Relaxed structures: P63/mmc CuAlO2(10-10) on Pm-3m BaSnO3(100)

2 cells of CuAlO2(10-10) on 4 of BaSnO3(100), with [1-210] along [011]; the film is strained by +3.2% and +2.9% in the plane and −1.5% along its normal. The learned potential PET-MAD placed the film on the substrate, for up to three pairs of terminations. DFT then relaxed up to 6 Å on each side of the interface, with the rest of the substrate held and the rest of the film rigid, and the same atoms of each slab alone.

The interface (32 Al, 20 Ba, 32 Cu, 124 O and 20 Sn atoms), relaxed in r2SCAN+rVV10:
228
Lattice="4.1233 4.1233 0 -8.2465 8.2465 0 0 0 51.84" pbc="T T F"
O 2.059 2.06 6.602
O -2.065 6.183 6.602
O 2.059 6.183 6.602
O -2.065 10.307 6.602
Ba -4.122 4.122 6.726
Ba 0.001 4.122 6.726
Ba -8.245 8.245 6.726
Ba -4.122 8.245 6.726
Sn 2.06 2.059 8.641
Sn -2.063 6.183 8.641
Sn 2.061 6.183 8.641
Sn -2.063 10.306 8.641
O 0 2.06 8.662
O -2.061 4.122 8.663
O 2.062 4.122 8.663
O -4.123 6.183 8.662
O 0 6.183 8.662
O -6.184 8.245 8.663
O -2.061 8.245 8.663
O -4.123 10.306 8.662
O -2.063 2.062 10.712
O 2.061 2.062 10.712
Ba -0.003 4.12 10.741
Ba 4.121 4.12 10.741
O -6.186 6.185 10.712
O -2.063 6.185 10.712
Ba -4.126 8.244 10.741
Ba -0.002 8.244 10.741
Sn -2.062 2.062 12.775
O 0 2.062 12.775
Sn 2.062 2.062 12.775
O -2.062 4.123 12.775
O 2.062 4.123 12.775
Sn -6.185 6.185 12.775
O -4.123 6.185 12.775
Sn -2.062 6.185 12.775
O 0 6.185 12.775
O -6.185 8.246 12.775
O -2.062 8.246 12.775
O -4.123 10.308 12.775
Ba 0 0 14.837
O -2.062 2.062 14.837
O 2.062 2.062 14.837
Ba -4.123 4.123 14.837
Ba 0 4.123 14.837
O -6.185 6.185 14.837
O -2.062 6.185 14.837
Ba -4.123 8.246 14.837
Sn -2.062 2.062 16.898
O 0 2.062 16.898
Sn 2.062 2.062 16.898
O -2.062 4.123 16.898
O 2.062 4.123 16.898
Sn -6.185 6.185 16.898
O -4.123 6.185 16.898
Sn -2.062 6.185 16.898
O 0 6.185 16.898
O -6.185 8.246 16.898
O -2.062 8.246 16.898
O -4.123 10.308 16.898
Ba 0 0 18.96
O -2.062 2.062 18.96
O 2.062 2.062 18.96
Ba -4.123 4.123 18.96
Ba 0 4.123 18.96
O -6.185 6.185 18.96
O -2.062 6.185 18.96
Ba -4.123 8.246 18.96
Sn -2.067 2.068 21.022
O -2.068 4.122 20.956
Sn -6.202 6.203 21.018
Sn -2.044 6.168 21.018
O 0.003 6.191 20.956
O -6.179 8.249 20.956
Sn -6.178 10.303 21.022
O -4.125 10.303 20.956
O 0.001 2.063 21.082
O 2.062 4.124 21.082
O -4.123 6.186 21.124
O -2.061 8.247 21.123
Ba -0.026 0.029 23.123
O -2.174 2.176 23.095
Ba -4.106 4.108 23.078
Ba 0.028 4.098 23.124
O -1.859 5.984 23.09
O -6.386 6.388 23.09
Ba -4.139 8.264 23.078
O -6.071 10.196 23.096
O -4.123 6.186 24.784
O -2.061 8.248 24.784
O 0.002 2.063 24.954
O 2.063 4.125 24.954
Sn -2.007 2.011 25.133
Sn 2.011 2.116 25.133
Sn -6.173 6.175 25.069
Sn -2.073 6.198 25.069
O -1.855 4.011 25.515
O 0.118 5.984 25.515
O -6.386 8.364 25.516
O -4.236 10.515 25.515
O -3.873 3.879 27.064
O -1.896 6.025 27.062
O -6.346 6.351 27.062
O -4.368 8.497 27.065
Cu -5.086 5.093 27.389
Cu -3.154 7.284 27.389
Al -2.154 4.198 27.47
Al -0.069 6.284 27.47
Al -6.087 8.178 27.471
Al -4.049 10.216 27.471
O -2.327 2.333 28.113
O -5.914 10.043 28.113
O -0.345 4.475 28.192
O -7.896 7.902 28.193
Cu -0.993 1 28.254
Cu 0.999 3.131 28.254
O -2.718 4.789 29.239
O -0.659 6.848 29.24
O -5.522 7.588 29.241
O -3.458 9.651 29.241
Cu -4.12 6.188 29.397
Cu -2.058 8.25 29.397
Al -1.003 5.133 29.94
Al -7.237 7.243 29.94
Al -3.079 3.086 29.956
Al -5.161 9.29 29.957
Cu 0.004 2.065 30.773
O -1.337 3.396 30.754
Cu 2.065 4.127 30.773
O 0.733 5.467 30.754
O -6.902 8.98 30.755
O -4.85 11.033 30.755
O -3.784 3.792 31.591
Cu -5.154 5.161 31.603
O -1.717 5.848 31.587
O -6.524 6.529 31.588
Cu -3.086 7.216 31.603
O -4.457 8.585 31.592
Al -2.059 4.127 32.38
Al 0.003 6.188 32.38
Al -6.182 8.25 32.382
Al -4.121 10.311 32.382
Cu -1.026 1.036 33.192
Cu 1.036 3.098 33.192
O -0.328 4.448 33.188
O 1.734 6.51 33.188
O -7.911 7.93 33.188
O -5.849 9.991 33.188
O -2.757 4.837 33.99
Cu -4.119 6.191 33.989
O -0.696 6.899 33.99
O -5.482 7.541 33.992
Cu -2.057 8.253 33.989
O -3.42 9.603 33.992
Al -3.09 3.096 34.797
Al -1.028 5.157 34.797
Al -7.213 7.219 34.798
Al -5.152 9.281 34.798
Cu 0.005 2.067 35.608
O -1.358 3.417 35.604
Cu 2.067 4.129 35.608
O 0.703 5.479 35.604
O -6.88 8.961 35.605
O -4.818 11.022 35.605
O -3.788 3.806 36.407
Cu -5.15 5.16 36.406
O -1.726 5.868 36.407
Cu -3.088 7.222 36.406
O -4.451 8.572 36.409
O -2.389 10.634 36.409
Al -2.059 4.127 37.213
Al 0.003 6.188 37.213
Al -6.182 8.25 37.215
Al -4.121 10.311 37.215
Cu -1.026 1.036 38.025
Cu 1.036 3.098 38.025
O -0.328 4.448 38.021
O 1.734 6.51 38.021
O -7.911 7.93 38.021
O -5.849 9.991 38.021
O -2.757 4.837 38.824
Cu -4.119 6.191 38.823
O -0.696 6.899 38.824
O -5.482 7.541 38.825
Cu -2.057 8.253 38.823
O -3.42 9.603 38.825
Al -3.09 3.096 39.63
Al -1.028 5.157 39.63
Al -7.213 7.219 39.632
Al -5.152 9.281 39.632
Cu 0.005 2.067 40.439
O -1.367 3.434 40.434
Cu 2.067 4.128 40.439
O 0.695 5.496 40.434
O -6.872 8.942 40.434
O -4.811 11.004 40.434
O -3.803 3.811 41.261
Cu -5.15 5.16 41.268
O -1.741 5.872 41.261
O -6.5 6.504 41.263
Cu -3.088 7.222 41.268
O -4.438 8.566 41.263
Al -2.08 4.146 42.056
Al -0.018 6.208 42.056
Al -6.164 8.23 42.058
Al -4.103 10.292 42.058
Cu -1.028 1.036 42.784
O -2.383 2.388 42.787
Cu 1.034 3.098 42.784
O -0.322 4.45 42.787
O -7.922 7.927 42.788
O -5.861 9.989 42.788
Cu -4.121 6.189 43.655
Cu -2.059 8.251 43.655
O -2.744 4.813 43.778
O -0.682 6.875 43.778
O -5.497 7.564 43.781
O -3.435 9.625 43.781
Al -2.913 2.917 44.462
Al -0.852 4.979 44.462
Al -7.391 7.397 44.463
Al -5.33 9.458 44.463
Cu 0.002 2.066 45.226
O -1.328 3.392 45.232
Cu 2.064 4.128 45.226
O 0.734 5.454 45.232
O -6.918 8.984 45.23
O -4.856 11.045 45.23

The strained slab of P63/mmc CuAlO2(10-10) alone (32 Al, 32 Cu and 64 O atoms), relaxed in r2SCAN+rVV10:
128
Lattice="4.1233 4.1233 0 -8.2465 8.2465 0 0 0 32" pbc="T T F"
O -3.821 3.83 6.782
Cu -5.15 5.159 6.81
O -1.76 5.892 6.782
O -6.479 6.487 6.783
Cu -3.088 7.22 6.81
O -4.417 8.549 6.784
Al -2.238 4.309 7.553
Al -0.176 6.37 7.553
Al -6 8.07 7.555
Al -3.938 10.132 7.555
O -2.402 2.411 8.234
O -0.341 4.473 8.234
O -7.897 7.906 8.236
O -5.835 9.968 8.236
Cu -1.026 1.036 8.374
Cu 1.035 3.097 8.374
O -2.764 4.835 9.222
Cu -4.118 6.19 9.224
O -0.702 6.897 9.222
O -5.473 7.544 9.224
Cu -2.057 8.251 9.224
O -3.412 9.605 9.224
Al -3.066 3.075 9.949
Al -1.004 5.137 9.949
Al -7.233 7.242 9.952
Al -5.171 9.303 9.952
Cu 0.005 2.067 10.747
O -1.343 3.413 10.745
Cu 2.066 4.128 10.747
O 0.719 5.475 10.745
O -6.895 8.966 10.746
O -4.833 11.028 10.746
O -3.777 3.788 11.571
Cu -5.149 5.159 11.566
O -1.716 5.849 11.571
O -6.521 6.529 11.573
Cu -3.087 7.22 11.566
O -4.459 8.59 11.573
Al -2.057 4.128 12.374
Al 0.005 6.189 12.374
Al -6.181 8.251 12.376
Al -4.119 10.313 12.376
Cu -1.024 1.038 13.186
O -2.388 2.388 13.182
Cu 1.038 3.099 13.186
O -0.326 4.449 13.182
O -7.909 7.931 13.182
O -5.848 9.993 13.182
O -2.756 4.838 13.985
Cu -4.117 6.192 13.983
O -0.694 6.9 13.985
O -5.48 7.543 13.986
Cu -2.056 8.254 13.983
O -3.419 9.604 13.986
Al -3.088 3.097 14.791
Al -1.026 5.159 14.791
Al -7.212 7.22 14.793
Al -5.15 9.282 14.793
Cu 0.007 2.068 15.603
O -1.357 3.418 15.599
Cu 2.068 4.13 15.603
O 0.705 5.48 15.599
O -6.878 8.962 15.599
O -4.817 11.023 15.599
O -3.786 3.808 16.401
Cu -5.148 5.161 16.4
O -1.725 5.869 16.401
O -6.511 6.512 16.403
Cu -3.087 7.223 16.4
O -4.449 8.573 16.403
Al -2.057 4.128 17.207
Al 0.005 6.189 17.207
Al -6.181 8.251 17.209
Al -4.119 10.313 17.209
Cu -1.024 1.038 18.019
O -2.388 2.388 18.015
Cu 1.038 3.099 18.019
O -0.326 4.449 18.015
O -7.909 7.931 18.015
O -5.848 9.993 18.015
O -2.756 4.838 18.818
Cu -4.117 6.192 18.817
O -0.694 6.9 18.818
O -5.48 7.543 18.82
Cu -2.056 8.254 18.817
O -3.419 9.604 18.82
Al -3.088 3.097 19.624
Al -1.026 5.159 19.624
Al -7.212 7.22 19.626
Al -5.15 9.282 19.626
Cu 0.007 2.068 20.433
O -1.365 3.435 20.428
Cu 2.068 4.13 20.433
O 0.696 5.497 20.428
O -6.87 8.943 20.429
O -4.809 11.005 20.429
O -3.801 3.812 21.256
Cu -5.148 5.161 21.262
O -1.74 5.874 21.256
O -6.498 6.505 21.257
Cu -3.087 7.223 21.262
O -4.436 8.567 21.257
Al -2.078 4.148 22.05
Al -0.016 6.209 22.05
Al -6.163 8.231 22.052
Al -4.101 10.293 22.052
Cu -1.026 1.038 22.778
O -2.381 2.389 22.781
Cu 1.035 3.099 22.778
O -0.32 4.451 22.781
O -7.921 7.928 22.783
O -5.859 9.99 22.783
Cu -4.119 6.19 23.649
Cu -2.057 8.252 23.649
O -2.743 4.814 23.773
O -0.681 6.876 23.773
O -5.495 7.565 23.775
O -3.433 9.626 23.775
Al -2.912 2.918 24.456
Al -0.85 4.98 24.456
Al -7.39 7.398 24.457
Al -5.328 9.459 24.457
Cu 0.004 2.067 25.22
O -1.326 3.393 25.226
Cu 2.065 4.129 25.22
O 0.735 5.455 25.226
O -6.916 8.985 25.224
O -4.854 11.047 25.224

The interface (32 Al, 20 Ba, 32 Cu, 124 O and 20 Sn atoms), relaxed in r2SCAN+rVV10:
228
Lattice="4.1233 4.1233 0 -8.2465 8.2465 0 0 0 53.76" pbc="T T F"
O -0.001 2.059 7.098
Sn 2.06 2.06 7.116
O -2.059 4.122 7.098
O 2.064 4.122 7.098
O -4.124 6.182 7.098
Sn -2.063 6.184 7.116
O -0.001 6.182 7.098
Sn 2.06 6.184 7.116
O -6.182 8.245 7.098
O -2.059 8.245 7.098
O -4.124 10.306 7.098
Sn -2.063 10.307 7.116
O 2.062 2.061 9.142
Ba -0.002 4.12 9.089
O -2.062 6.184 9.142
O 2.062 6.184 9.142
Ba -4.125 8.243 9.089
Ba -0.002 8.243 9.089
O -2.062 10.307 9.142
Ba -4.125 12.366 9.089
O 0.001 2.061 11.198
O -2.059 4.122 11.199
O 2.064 4.122 11.199
O -4.122 6.184 11.198
Sn -2.061 6.183 11.204
O 0.001 6.184 11.198
Sn 2.062 6.183 11.204
O -6.183 8.245 11.199
O -2.059 8.245 11.199
Sn -6.184 10.306 11.204
O -4.123 10.308 11.198
Sn -2.061 10.306 11.204
Ba 0 0 13.259
O -2.062 2.062 13.259
O 2.062 2.062 13.259
Ba -4.123 4.123 13.259
Ba 0 4.123 13.259
O -6.185 6.185 13.259
O -2.062 6.185 13.259
Ba -4.123 8.246 13.259
Sn -2.062 2.062 15.32
O 0 2.062 15.32
Sn 2.062 2.062 15.32
O -2.062 4.123 15.32
O 2.062 4.123 15.32
Sn -6.185 6.185 15.32
O -4.123 6.185 15.32
Sn -2.062 6.185 15.32
O 0 6.185 15.32
O -6.185 8.246 15.32
O -2.062 8.246 15.32
O -4.123 10.308 15.32
Ba 0 0 17.382
O -2.062 2.062 17.382
O 2.062 2.062 17.382
Ba -4.123 4.123 17.382
Ba 0 4.123 17.382
O -6.185 6.185 17.382
O -2.062 6.185 17.382
Ba -4.123 8.246 17.382
Sn -2.062 2.062 19.444
O 0 2.062 19.444
Sn 2.062 2.062 19.444
O -2.062 4.123 19.444
O 2.062 4.123 19.444
Sn -6.185 6.185 19.444
O -4.123 6.185 19.444
Sn -2.062 6.185 19.444
O 0 6.185 19.444
O -6.185 8.246 19.444
O -2.062 8.246 19.444
O -4.123 10.308 19.444
O 2.041 2.087 21.509
Ba -0.002 4.124 21.484
O -2.041 6.169 21.504
O 2.058 6.176 21.511
Ba -4.127 8.246 21.479
Ba -0.008 8.25 21.481
O -2.074 10.306 21.487
Ba -4.123 12.365 21.483
O -4.14 6.184 23.494
O -6.194 8.238 23.506
O -2.077 8.249 23.511
O -4.126 10.301 23.521
Sn -2.065 2.068 23.589
O -0.011 2.067 23.585
O -2.061 4.117 23.565
O 2.056 4.131 23.607
Sn -2.08 6.192 23.574
O 0.001 6.177 23.589
Sn -6.18 10.296 23.583
Sn -2.069 10.306 23.565
Ba -4.132 4.146 25.479
Ba 0.014 4.134 25.479
Ba -8.227 8.249 25.492
Ba -4.128 8.242 25.483
O -2.166 6.222 25.591
O -6.152 10.214 25.608
O -2.063 10.309 25.611
O -2.068 2.092 25.687
Cu -1.874 2.402 27.741
O -0.353 1.122 28.122
O -3.152 3.919 28.137
O 1.633 3.324 28.272
O -0.969 5.932 28.289
Cu 0.369 4.667 28.46
Al 1.173 1.688 28.95
Al 3.249 3.742 29.013
Al -2.599 5.458 28.956
Al -0.551 7.547 29.02
O -4.503 5.299 29.688
O -2.438 7.362 29.658
O -7.239 8.031 29.695
O -5.184 10.107 29.654
Cu -5.874 6.664 29.794
Cu -3.81 8.735 29.787
O 0.628 2.213 30.628
O -2.083 4.924 30.637
Cu -0.733 3.562 30.658
O 2.709 4.296 30.66
Cu 1.368 5.666 30.678
O -0.002 7.008 30.669
Al 0.342 0.463 31.383
Al 2.386 2.528 31.378
Al -3.834 4.641 31.387
Al -1.772 6.687 31.38
O -3.493 6.359 32.176
Cu -4.841 7.707 32.176
O -1.439 8.416 32.178
O -6.189 9.055 32.176
Cu -2.787 9.761 32.182
O -4.134 11.108 32.178
O -0.378 1.181 33.002
Cu -1.749 2.553 32.998
O 1.677 3.242 32.996
O -3.122 3.923 33.006
Cu 0.307 4.61 32.995
O -1.063 5.979 33
Al 1.339 1.52 33.803
Al 3.401 3.581 33.803
Al -2.784 5.643 33.804
Al -0.723 7.705 33.804
O -4.513 5.323 34.611
Cu -5.874 6.676 34.614
O -2.451 7.385 34.611
O -7.238 8.026 34.611
Cu -3.813 8.738 34.614
O -5.176 10.088 34.611
O 0.641 2.23 35.413
Cu -0.721 3.584 35.412
O 2.703 4.292 35.413
O -2.084 4.934 35.415
Cu 1.341 5.646 35.412
O -0.022 6.996 35.415
Al 0.309 0.489 36.219
Al 2.37 2.551 36.219
Al -3.815 4.612 36.221
Al -1.753 6.674 36.221
O -3.482 6.354 37.027
Cu -4.843 7.707 37.031
O -1.42 8.415 37.027
O -6.207 9.057 37.027
Cu -2.782 9.769 37.031
O -4.145 11.118 37.027
O -0.39 1.2 37.83
Cu -1.752 2.553 37.829
O 1.672 3.261 37.83
O -3.115 3.904 37.831
Cu 0.31 4.615 37.829
O -1.053 5.965 37.831
Al 1.339 1.52 38.636
Al 3.401 3.581 38.636
Al -2.784 5.643 38.638
Al -0.723 7.705 38.638
O -4.513 5.323 39.444
Cu -5.874 6.676 39.448
O -2.451 7.385 39.444
O -7.238 8.026 39.444
Cu -3.813 8.738 39.448
O -5.176 10.088 39.444
O 0.641 2.23 40.246
Cu -0.721 3.584 40.245
O 2.703 4.292 40.246
O -2.084 4.934 40.248
Cu 1.341 5.646 40.245
O -0.022 6.996 40.248
Al 0.309 0.489 41.053
Al 2.37 2.551 41.053
Al -3.815 4.612 41.054
Al -1.753 6.674 41.054
O -3.474 6.335 41.857
Cu -4.843 7.707 41.861
O -1.412 8.397 41.857
O -6.215 9.074 41.856
Cu -2.782 9.768 41.861
O -4.154 11.135 41.856
O -0.405 1.204 42.684
Cu -1.752 2.553 42.691
O 1.657 3.266 42.684
O -3.101 3.897 42.686
Cu 0.31 4.615 42.691
O -1.04 5.959 42.686
Al 1.318 1.54 43.478
Al 3.38 3.601 43.478
Al -2.766 5.623 43.481
Al -0.704 7.685 43.481
O -4.524 5.32 44.211
Cu -5.876 6.676 44.207
O -2.462 7.382 44.211
O -7.231 8.028 44.21
Cu -3.815 8.738 44.207
O -5.17 10.089 44.21
Cu -0.722 3.582 45.077
Cu 1.339 5.644 45.077
O 0.654 2.206 45.201
O 2.716 4.268 45.201
O -2.099 4.957 45.203
O -0.037 7.018 45.203
Al -3.993 4.79 45.886
Al -1.931 6.851 45.886
Al -7.762 8.557 45.885
Al -5.7 10.619 45.885
Cu -4.846 7.706 46.649
Cu -2.785 9.768 46.649
O -3.52 6.377 46.653
O -1.458 8.439 46.653
O -6.176 9.032 46.655
O -4.115 11.093 46.655
